Relaxed structures from a DFT study of the etch step (*Si)2(*SiH)Si(NH2) + HF(g) → (*Si)2(*SiH)SiF + NH3(g) (HF replacing NH2) on Si(100)-(2×1), with one NH2 and one H on each dimer, and every NH2 on the same side of the row

They can include metastable forms, forms that only their symmetry keeps from distorting, and reference structures, such as a clean host or a free molecule. Many lattices were held, and may come from another functional. Learned potentials proposed many of the starting structures, and made any amorphous part.

A slab (1 F, 29 H, 4 N and 56 Si atoms), relaxed in r2SCAN+rVV10 with the first 32 atoms held:
90
Lattice="10.8715 0 0 0 10.8715 0 0 0 27.5" pbc="T T F"
H 0.806 0.806 6.005
H 6.239 0.804 6
H 1.912 1.912 6.005
H 7.35 1.914 6
H 3.524 3.524 6.005
H 8.957 3.522 6
H 4.63 4.63 6.005
H 10.068 4.632 6
H 0.804 6.239 6
H 6.242 6.242 6.005
H 7.348 7.348 6.005
H 1.914 7.35 6
H 3.522 8.957 6
H 8.959 8.959 6.005
H 4.632 10.068 6
H 10.066 10.066 6.005
Si 0 0 6.928
Si 5.436 0 6.928
Si 2.718 2.718 6.928
Si 8.154 2.718 6.928
Si 0 5.436 6.928
Si 5.436 5.436 6.928
Si 2.718 8.154 6.928
Si 8.154 8.154 6.928
Si 4.077 1.359 8.287
Si 9.513 1.359 8.287
Si 1.359 4.077 8.287
Si 6.795 4.077 8.287
Si 4.077 6.795 8.287
Si 9.513 6.795 8.287
Si 1.359 9.513 8.287
Si 6.795 9.513 8.287
Si 8.131 0.024 9.642
Si 5.46 2.698 9.642
Si 10.846 2.742 9.64
Si 8.171 5.414 9.641
Si 2.695 5.46 9.642
Si 0.024 8.134 9.641
Si 5.412 8.176 9.642
Si 2.741 10.844 9.639
Si 1.354 1.353 10.907
Si 4.083 4.085 10.916
Si 6.791 6.795 10.919
Si 9.514 9.515 10.916
Si 6.795 1.361 11.08
Si 9.505 4.076 11.076
Si 1.362 6.8 11.079
Si 4.075 9.509 11.08
Si 0 0.002 12.238
Si 2.728 2.703 12.208
Si 5.433 5.443 12.25
Si 8.161 8.15 12.226
Si 8.156 2.715 12.485
Si 10.867 5.439 12.461
Si 2.725 8.147 12.489
Si 5.442 10.862 12.47
Si 9.599 1.295 13.737
Si 4.007 1.424 13.707
Si 1.432 3.995 13.672
Si 6.725 4.154 13.729
Si 9.438 6.861 13.719
Si 6.888 9.445 13.708
Si 1.284 9.584 13.722
Si 4.173 6.745 13.761
Si 2.213 0.508 14.928
Si 4.926 3.214 14.925
Si 3.215 4.913 14.898
Si 7.65 5.943 14.949
Si 10.357 8.66 14.93
Si 0.532 2.239 14.957
Si 5.984 7.69 14.995
Si 8.664 10.386 14.967
H 2.593 0.141 16.329
H 5.268 2.841 16.332
H 8.052 5.561 16.338
H 10.74 8.279 16.327
N 0.284 2.786 16.601
N 2.784 5.291 16.594
N 5.763 8.227 16.625
N 8.34 10.861 16.608
H 7.897 0.889 16.746
H 10.503 3.556 16.709
H 2.24 6.144 16.692
H 5.227 9.072 16.774
H 2.24 4.537 17.016
H 7.879 10.167 17.186
H 0.034 2.065 17.27
H 4.12 5.484 17.312
H 5.497 7.502 17.289
F 5.041 5.627 17.676

A slab (1 F, 29 H, 4 N and 56 Si atoms), relaxed in r2SCAN+rVV10 with the first 32 atoms held:
90
Lattice="10.8715 0 0 0 10.8715 0 0 0 27.5" pbc="T T F"
H 0.806 0.806 6.005
H 6.239 0.804 6
H 1.912 1.912 6.005
H 7.35 1.914 6
H 3.524 3.524 6.005
H 8.957 3.522 6
H 4.63 4.63 6.005
H 10.068 4.632 6
H 0.804 6.239 6
H 6.242 6.242 6.005
H 7.348 7.348 6.005
H 1.914 7.35 6
H 3.522 8.957 6
H 8.959 8.959 6.005
H 4.632 10.068 6
H 10.066 10.066 6.005
Si 0 0 6.928
Si 5.436 0 6.928
Si 2.718 2.718 6.928
Si 8.154 2.718 6.928
Si 0 5.436 6.928
Si 5.436 5.436 6.928
Si 2.718 8.154 6.928
Si 8.154 8.154 6.928
Si 4.077 1.359 8.287
Si 9.513 1.359 8.287
Si 1.359 4.077 8.287
Si 6.795 4.077 8.287
Si 4.077 6.795 8.287
Si 9.513 6.795 8.287
Si 1.359 9.513 8.287
Si 6.795 9.513 8.287
Si 8.13 0.024 9.641
Si 5.464 2.697 9.636
Si 10.845 2.743 9.643
Si 8.171 5.413 9.648
Si 2.694 5.461 9.642
Si 0.024 8.133 9.639
Si 5.414 8.173 9.644
Si 2.738 10.848 9.641
Si 1.357 1.361 10.915
Si 4.087 4.081 10.906
Si 6.781 6.785 10.931
Si 9.513 9.513 10.912
Si 6.796 1.362 11.077
Si 9.512 4.078 11.085
Si 1.354 6.798 11.078
Si 4.073 9.507 11.075
Si 10.866 0.005 12.235
Si 2.747 2.707 12.21
Si 8.165 8.141 12.223
Si 5.412 5.433 12.262
Si 8.148 2.722 12.485
Si 0.028 5.414 12.479
Si 2.717 8.149 12.481
Si 5.445 10.857 12.461
Si 9.596 1.304 13.733
Si 4.016 1.411 13.703
Si 1.547 4.036 13.696
Si 6.694 4.134 13.74
Si 9.442 6.845 13.716
Si 6.896 9.448 13.7
Si 1.277 9.586 13.719
Si 4.136 6.736 13.759
Si 2.207 0.517 14.917
Si 0.545 2.271 14.896
Si 7.627 5.942 14.929
Si 5.956 7.692 14.949
Si 10.346 8.662 14.924
Si 4.903 3.181 14.951
Si 8.659 10.394 14.963
Si 3.286 5.02 15.167
H 1.039 6.031 15.835
H 2.572 0.164 16.329
H 5.348 2.733 16.31
N 1.717 5.458 16.34
H 8.016 5.581 16.332
H 10.739 8.282 16.324
N 0.216 2.849 16.553
H 1.228 4.573 16.596
F 4.137 5.464 16.579
N 5.684 8.211 16.593
N 8.305 10.857 16.606
H 7.776 0.844 16.716
H 10.142 3.209 16.66
H 5.212 9.101 16.704
H 1.99 5.952 17.188
H 5.24 7.518 17.187
H 7.87 10.135 17.173
H 0.333 2.135 17.266

A slab (1 F, 29 H, 4 N and 56 Si atoms), relaxed in r2SCAN+rVV10 with the first 32 atoms held:
90
Lattice="10.8715 0 0 0 10.8715 0 0 0 27.5" pbc="T T F"
H 0.806 0.806 6.005
H 6.239 0.804 6
H 1.912 1.912 6.005
H 7.35 1.914 6
H 3.524 3.524 6.005
H 8.957 3.522 6
H 4.63 4.63 6.005
H 10.068 4.632 6
H 0.804 6.239 6
H 6.242 6.242 6.005
H 7.348 7.348 6.005
H 1.914 7.35 6
H 3.522 8.957 6
H 8.959 8.959 6.005
H 4.632 10.068 6
H 10.066 10.066 6.005
Si 0 0 6.928
Si 5.436 0 6.928
Si 2.718 2.718 6.928
Si 8.154 2.718 6.928
Si 0 5.436 6.928
Si 5.436 5.436 6.928
Si 2.718 8.154 6.928
Si 8.154 8.154 6.928
Si 4.077 1.359 8.287
Si 9.513 1.359 8.287
Si 1.359 4.077 8.287
Si 6.795 4.077 8.287
Si 4.077 6.795 8.287
Si 9.513 6.795 8.287
Si 1.359 9.513 8.287
Si 6.795 9.513 8.287
Si 8.13 0.023 9.641
Si 5.454 2.697 9.644
Si 10.849 2.743 9.642
Si 8.178 5.413 9.641
Si 2.695 5.457 9.643
Si 0.024 8.127 9.64
Si 5.412 8.177 9.641
Si 2.739 10.854 9.642
Si 1.361 1.366 10.92
Si 4.071 4.076 10.924
Si 6.796 6.795 10.914
Si 9.514 9.509 10.909
Si 6.793 1.36 11.075
Si 9.514 4.079 11.079
Si 1.359 6.791 11.08
Si 4.074 9.513 11.074
Si 5.444 5.431 12.232
Si 8.16 8.15 12.228
Si 0.008 10.861 12.221
Si 2.716 2.719 12.255
Si 8.163 2.71 12.469
Si 0.005 5.431 12.487
Si 2.721 8.148 12.472
Si 5.438 10.865 12.47
Si 9.609 1.287 13.699
Si 4.004 1.414 13.723
Si 6.736 4.144 13.715
Si 4.174 6.74 13.716
Si 9.443 6.868 13.725
Si 6.883 9.447 13.71
Si 1.294 9.582 13.713
Si 1.417 3.995 13.76
Si 2.2 0.504 14.934
Si 4.948 3.206 14.923
Si 3.258 4.926 14.901
Si 7.648 5.94 14.934
Si 10.356 8.68 14.921
Si 8.664 10.402 14.945
Si 0.481 2.217 15.002
Si 5.969 7.672 14.959
H 2.591 0.106 16.323
H 5.302 2.864 16.336
H 8.01 5.567 16.337
H 10.727 8.327 16.328
F 2.916 5.363 16.434
N 8.346 0.04 16.581
N 0.045 2.659 16.59
N 5.686 8.181 16.603
H 7.89 0.938 16.688
H 0.465 6.136 16.711
H 5.119 9.013 16.72
H 0.003 3.637 16.896
H 10.374 2.027 17.161
H 5.356 7.472 17.248
H 7.888 10.233 17.18
N 0.142 5.524 17.453
H 10.221 5.988 17.885
H 0.895 5.503 18.135

A slab (1 F, 29 H, 4 N and 56 Si atoms), relaxed in r2SCAN+rVV10 with the first 32 atoms held:
90
Lattice="10.8715 0 0 0 10.8715 0 0 0 27.5" pbc="T T F"
H 0.806 0.806 6.005
H 6.239 0.804 6
H 1.912 1.912 6.005
H 7.35 1.914 6
H 3.524 3.524 6.005
H 8.957 3.522 6
H 4.63 4.63 6.005
H 10.068 4.632 6
H 0.804 6.239 6
H 6.242 6.242 6.005
H 7.348 7.348 6.005
H 1.914 7.35 6
H 3.522 8.957 6
H 8.959 8.959 6.005
H 4.632 10.068 6
H 10.066 10.066 6.005
Si 0 0 6.928
Si 5.436 0 6.928
Si 2.718 2.718 6.928
Si 8.154 2.718 6.928
Si 0 5.436 6.928
Si 5.436 5.436 6.928
Si 2.718 8.154 6.928
Si 8.154 8.154 6.928
Si 4.077 1.359 8.287
Si 9.513 1.359 8.287
Si 1.359 4.077 8.287
Si 6.795 4.077 8.287
Si 4.077 6.795 8.287
Si 9.513 6.795 8.287
Si 1.359 9.513 8.287
Si 6.795 9.513 8.287
Si 8.13 0.024 9.643
Si 5.46 2.696 9.641
Si 10.847 2.742 9.64
Si 8.172 5.416 9.642
Si 2.695 5.46 9.642
Si 0.022 8.134 9.642
Si 5.412 8.177 9.642
Si 2.742 10.845 9.64
Si 1.356 1.354 10.906
Si 4.082 4.082 10.914
Si 6.792 6.798 10.921
Si 9.512 9.514 10.918
Si 6.794 1.36 11.08
Si 9.506 4.076 11.075
Si 1.361 6.8 11.077
Si 4.077 9.51 11.081
Si 0.002 0.001 12.234
Si 2.728 2.703 12.211
Si 5.438 5.436 12.243
Si 8.156 8.154 12.236
Si 8.156 2.714 12.48
Si 10.868 5.44 12.462
Si 2.725 8.148 12.486
Si 5.443 10.864 12.478
Si 9.6 1.296 13.728
Si 4.005 1.425 13.712
Si 1.434 3.998 13.675
Si 6.729 4.153 13.728
Si 4.172 6.735 13.744
Si 9.434 6.857 13.72
Si 6.883 9.447 13.728
Si 1.29 9.587 13.721
Si 2.211 0.51 14.936
Si 4.93 3.216 14.924
Si 3.22 4.916 14.901
Si 7.639 5.949 14.948
Si 10.366 8.653 14.923
Si 0.53 2.241 14.954
Si 5.949 7.691 14.992
Si 8.684 10.383 14.966
H 2.585 0.144 16.337
H 5.273 2.847 16.332
H 8.043 5.564 16.335
H 10.741 8.281 16.326
N 0.268 2.794 16.594
N 2.801 5.314 16.594
N 5.521 8.235 16.562
N 8.434 10.868 16.619
H 10.496 3.574 16.689
H 2.281 6.183 16.688
H 7.867 0.815 16.8
H 5.735 9.166 16.88
H 2.242 4.577 17.025
H 10.863 2.076 17.255
H 4.128 5.5 17.338
H 5.367 7.562 17.304
H 8.238 10.151 17.307
F 5.035 5.654 17.73

A slab (1 F, 29 H, 4 N and 56 Si atoms), relaxed in r2SCAN+rVV10 with the first 32 atoms held:
90
Lattice="10.8715 0 0 0 10.8715 0 0 0 27.5" pbc="T T F"
H 0.806 0.806 6.005
H 6.239 0.804 6
H 1.912 1.912 6.005
H 7.35 1.914 6
H 3.524 3.524 6.005
H 8.957 3.522 6
H 4.63 4.63 6.005
H 10.068 4.632 6
H 0.804 6.239 6
H 6.242 6.242 6.005
H 7.348 7.348 6.005
H 1.914 7.35 6
H 3.522 8.957 6
H 8.959 8.959 6.005
H 4.632 10.068 6
H 10.066 10.066 6.005
Si 0 0 6.928
Si 5.436 0 6.928
Si 2.718 2.718 6.928
Si 8.154 2.718 6.928
Si 0 5.436 6.928
Si 5.436 5.436 6.928
Si 2.718 8.154 6.928
Si 8.154 8.154 6.928
Si 4.077 1.359 8.287
Si 9.513 1.359 8.287
Si 1.359 4.077 8.287
Si 6.795 4.077 8.287
Si 4.077 6.795 8.287
Si 9.513 6.795 8.287
Si 1.359 9.513 8.287
Si 6.795 9.513 8.287
Si 8.131 0.024 9.642
Si 5.46 2.697 9.642
Si 10.846 2.742 9.64
Si 8.172 5.414 9.642
Si 2.695 5.46 9.642
Si 0.024 8.133 9.641
Si 5.412 8.176 9.642
Si 2.741 10.844 9.64
Si 1.355 1.353 10.908
Si 4.083 4.084 10.917
Si 6.792 6.795 10.919
Si 9.514 9.515 10.916
Si 6.795 1.361 11.08
Si 9.507 4.076 11.076
Si 1.363 6.799 11.079
Si 4.075 9.509 11.081
Si 0 0.002 12.237
Si 2.727 2.704 12.211
Si 5.434 5.442 12.248
Si 8.16 8.15 12.227
Si 8.157 2.714 12.483
Si 10.869 5.438 12.463
Si 2.726 8.147 12.489
Si 5.443 10.862 12.472
Si 9.6 1.295 13.735
Si 4.007 1.424 13.708
Si 1.435 3.997 13.678
Si 6.727 4.152 13.727
Si 9.44 6.862 13.719
Si 6.888 9.444 13.712
Si 1.285 9.584 13.722
Si 4.175 6.743 13.76
Si 2.213 0.508 14.93
Si 4.93 3.214 14.925
Si 3.222 4.915 14.904
Si 7.652 5.941 14.948
Si 10.359 8.66 14.93
Si 0.531 2.239 14.958
Si 5.985 7.686 14.997
Si 8.667 10.386 14.967
H 2.593 0.139 16.33
H 5.274 2.842 16.331
H 8.052 5.558 16.336
H 10.741 8.279 16.327
N 0.273 2.785 16.6
N 2.801 5.296 16.602
N 5.761 8.21 16.629
N 8.351 10.865 16.608
H 7.884 0.881 16.745
H 10.503 3.564 16.703
H 2.26 6.151 16.702
H 5.227 9.055 16.788
H 2.257 4.545 17.029
H 7.913 10.164 17.197
H 0.006 2.066 17.264
H 4.131 5.485 17.348
H 5.504 7.482 17.293
F 5.037 5.63 17.743

A slab (1 F, 26 H, 3 N and 56 Si atoms), relaxed in r2SCAN+rVV10 with the first 32 atoms held:
86
Lattice="10.8715 0 0 0 10.8715 0 0 0 27.5" pbc="T T F"
H 0.806 0.806 6.005
H 6.239 0.804 6
H 1.912 1.912 6.005
H 7.35 1.914 6
H 3.524 3.524 6.005
H 8.957 3.522 6
H 4.63 4.63 6.005
H 10.068 4.632 6
H 0.804 6.239 6
H 6.242 6.242 6.005
H 7.348 7.348 6.005
H 1.914 7.35 6
H 3.522 8.957 6
H 8.959 8.959 6.005
H 4.632 10.068 6
H 10.066 10.066 6.005
Si 0 0 6.928
Si 5.436 0 6.928
Si 2.718 2.718 6.928
Si 8.154 2.718 6.928
Si 0 5.436 6.928
Si 5.436 5.436 6.928
Si 2.718 8.154 6.928
Si 8.154 8.154 6.928
Si 4.077 1.359 8.287
Si 9.513 1.359 8.287
Si 1.359 4.077 8.287
Si 6.795 4.077 8.287
Si 4.077 6.795 8.287
Si 9.513 6.795 8.287
Si 1.359 9.513 8.287
Si 6.795 9.513 8.287
Si 8.131 0.023 9.641
Si 5.457 2.696 9.642
Si 10.849 2.742 9.642
Si 8.174 5.415 9.642
Si 2.694 5.459 9.643
Si 0.023 8.13 9.641
Si 5.412 8.177 9.642
Si 2.742 10.849 9.641
Si 1.361 1.361 10.915
Si 4.076 4.079 10.919
Si 6.794 6.797 10.919
Si 9.513 9.51 10.914
Si 6.794 1.359 11.076
Si 9.513 4.08 11.077
Si 1.36 6.795 11.08
Si 4.075 9.511 11.079
Si 2.723 2.713 12.238
Si 5.439 5.432 12.238
Si 8.159 8.151 12.235
Si 0.011 10.861 12.225
Si 8.16 2.714 12.47
Si 0 5.438 12.479
Si 2.721 8.149 12.48
Si 5.443 10.862 12.473
Si 9.597 1.281 13.7
Si 4.008 1.416 13.717
Si 1.421 3.996 13.723
Si 6.736 4.147 13.719
Si 4.169 6.739 13.731
Si 9.443 6.869 13.728
Si 6.884 9.446 13.722
Si 1.291 9.583 13.723
Si 2.201 0.516 14.928
Si 4.946 3.207 14.919
Si 3.242 4.916 14.899
Si 7.653 5.938 14.942
Si 10.364 8.666 14.94
Si 0.474 2.227 14.958
Si 5.97 7.668 14.97
Si 8.675 10.391 14.96
H 2.581 0.14 16.326
H 5.298 2.855 16.331
H 8.021 5.563 16.341
H 10.737 8.296 16.339
F 2.845 5.294 16.431
N 10.771 2.737 16.508
N 8.383 0.053 16.594
N 5.687 8.176 16.612
H 7.845 0.905 16.696
H 5.111 9.001 16.734
H 10.28 2.05 17.067
H 0.505 3.306 17.086
H 8.012 10.225 17.229
H 5.383 7.466 17.267
